Relaxed structures: Fm-3m Al(100) on Pnma SrSnO3(010)

4 cells of Al(100) on 1 of SrSnO3(010), with [01-1] along [001]; the film is strained by +1.7% and +1.7% in the plane and −1.6% along its normal. The learned potential PET-MAD placed the film on the substrate, for up to three pairs of terminations. DFT then relaxed up to 6 Å on each side of the interface, with the rest of the substrate held and the rest of the film rigid, and the same atoms of each slab alone.

The interface (Al24O30Sn10Sr10), relaxed in r2SCAN+rVV10:
74
Lattice="5.7181 0 0 0 5.7189 0 0 0 44.8" pbc="T T F"
O 0.296 0.087 7.202
O 2.564 2.946 7.203
Sr 0.093 2.667 7.377
Sr 2.773 5.524 7.378
O 4.036 1.17 9.002
O 4.541 4.031 8.998
Sn 2.87 2.846 9.216
Sn 5.71 5.705 9.214
O 1.186 1.665 9.495
O 1.673 4.523 9.493
O 3.232 2.777 11.245
O 5.347 5.635 11.244
Sr 2.837 0.162 11.273
Sr 0.024 3.024 11.272
O 1.242 1.615 12.984
O 1.617 4.475 12.984
Sn 0 0 13.266
Sn 2.859 2.859 13.266
O 4.101 1.244 13.548
O 4.476 4.103 13.548
O 0.38 0.071 15.286
Sr 5.689 2.712 15.286
O 2.479 2.93 15.286
Sr 2.888 5.571 15.286
O 4.101 1.244 17.025
O 4.476 4.103 17.025
Sn 0 0 17.307
Sn 2.859 2.859 17.307
O 1.242 1.615 17.589
O 1.617 4.475 17.589
Sr 2.83 0.148 19.327
O 3.24 2.789 19.327
Sr 0.029 3.007 19.327
O 5.338 5.648 19.327
O 1.284 1.577 21.059
O 1.577 4.436 21.059
Sn 0.007 0 21.359
Sn 2.855 2.859 21.36
O 4.142 1.283 21.564
O 4.438 4.143 21.564
Sr 0.003 2.716 23.177
Sr 2.862 5.575 23.178
O 0.503 0.118 23.43
O 2.361 2.977 23.432
O 4.171 1.352 24.561
O 4.414 4.213 24.559
Sn 3.177 2.857 25.388
Sn 5.412 5.715 25.386
O 1.407 1.639 26.308
O 1.481 4.494 26.306
Al 1.708 0.212 27.472
Al 1.178 3.073 27.478
Al 4.387 0.151 27.925
Al 4.217 3.011 27.923
Al 0.094 1.571 29.66
Al 2.797 1.604 29.672
Al 2.793 4.43 29.66
Al 0.09 4.463 29.671
Al 4.288 0.168 31.643
Al 4.319 3.027 31.644
Al 1.43 0.162 31.713
Al 1.46 3.022 31.714
Al 0.015 1.592 33.666
Al 2.875 1.592 33.666
Al 0.015 4.451 33.666
Al 2.875 4.451 33.666
Al 1.444 0.161 35.653
Al 4.303 0.161 35.653
Al 1.444 3.02 35.653
Al 4.303 3.02 35.653
Al 0.014 1.588 37.657
Al 2.873 1.588 37.657
Al 0.014 4.448 37.657
Al 2.873 4.448 37.657

The strained slab of Fm-3m Al(100) alone (Al24), relaxed in r2SCAN+rVV10:
24
Lattice="5.7181 0 0 0 5.7189 0 0 0 23.04" pbc="T T F"
Al 1.45 0.146 6.401
Al 4.31 0.146 6.401
Al 1.45 3.005 6.401
Al 4.31 3.005 6.401
Al 0.021 1.576 8.404
Al 2.88 1.576 8.404
Al 0.021 4.435 8.404
Al 2.88 4.435 8.404
Al 1.451 0.146 10.472
Al 4.311 0.146 10.472
Al 1.451 3.006 10.472
Al 4.311 3.006 10.472
Al 0.022 1.576 12.516
Al 2.881 1.576 12.516
Al 0.022 4.436 12.516
Al 2.881 4.436 12.516
Al 1.45 0.145 14.503
Al 4.31 0.145 14.503
Al 1.45 3.005 14.503
Al 4.31 3.005 14.503
Al 0.02 1.573 16.507
Al 2.879 1.573 16.507
Al 0.02 4.432 16.507
Al 2.879 4.432 16.507

The interface (Al24O30Sn10Sr10), relaxed in r2SCAN+rVV10:
74
Lattice="5.7181 0 0 0 5.7189 0 0 0 44.8" pbc="T T F"
O 1.213 1.623 6.884
O 1.645 4.479 6.898
Sn 2.814 2.834 7.137
Sn 0.049 5.696 7.14
O 4.166 1.301 7.339
O 4.414 4.16 7.339
O 0.363 0.06 9.135
Sr 5.685 2.729 9.061
O 2.499 2.912 9.133
Sr 2.895 5.586 9.062
O 4.093 1.233 10.856
O 4.484 4.094 10.852
Sn 5.715 0 11.147
Sn 2.863 2.859 11.147
O 1.242 1.615 11.423
O 1.617 4.475 11.423
Sr 2.83 0.148 13.161
O 3.24 2.789 13.161
Sr 0.029 3.007 13.161
O 5.338 5.648 13.161
O 1.242 1.615 14.899
O 1.617 4.475 14.899
Sn 0 0 15.181
Sn 2.859 2.859 15.181
O 4.101 1.244 15.463
O 4.476 4.103 15.463
O 0.38 0.071 17.201
Sr 5.689 2.712 17.201
O 2.479 2.93 17.201
Sr 2.888 5.571 17.201
O 4.101 1.244 18.94
O 4.476 4.103 18.94
Sn 0 0 19.222
Sn 2.859 2.859 19.222
O 1.242 1.615 19.504
O 1.617 4.475 19.504
Sr 2.829 0.131 21.188
Sr 0.029 2.99 21.188
O 3.221 2.816 21.264
O 5.356 5.667 21.264
O 1.355 1.528 23.09
O 1.503 4.388 23.098
Sn 5.698 0.026 23.284
Sn 2.878 2.886 23.284
O 4.225 1.393 23.562
O 4.351 4.253 23.575
Sr 0.058 2.837 25.055
Sr 2.8 5.707 25.055
O 0.277 0.057 25.427
O 2.581 2.893 25.427
Al 0.099 0.028 27.266
Al 2.759 2.88 27.266
Al 2.998 0.037 28.142
Al 5.576 2.903 28.142
Al 1.427 1.471 29.879
Al 1.427 4.33 29.879
Al 4.286 1.471 30.019
Al 4.287 4.33 30.023
Al 0.015 0.043 31.958
Al 2.838 0.043 32.013
Al 0.016 2.902 32.013
Al 2.84 2.901 31.959
Al 1.427 1.472 34.017
Al 4.286 1.472 34.017
Al 1.427 4.332 34.017
Al 4.286 4.332 34.017
Al 2.855 0.042 36.004
Al 5.715 0.042 36.004
Al 2.855 2.901 36.004
Al 5.715 2.901 36.004
Al 1.425 1.469 38.008
Al 4.284 1.469 38.008
Al 1.425 4.329 38.008
Al 4.284 4.329 38.008
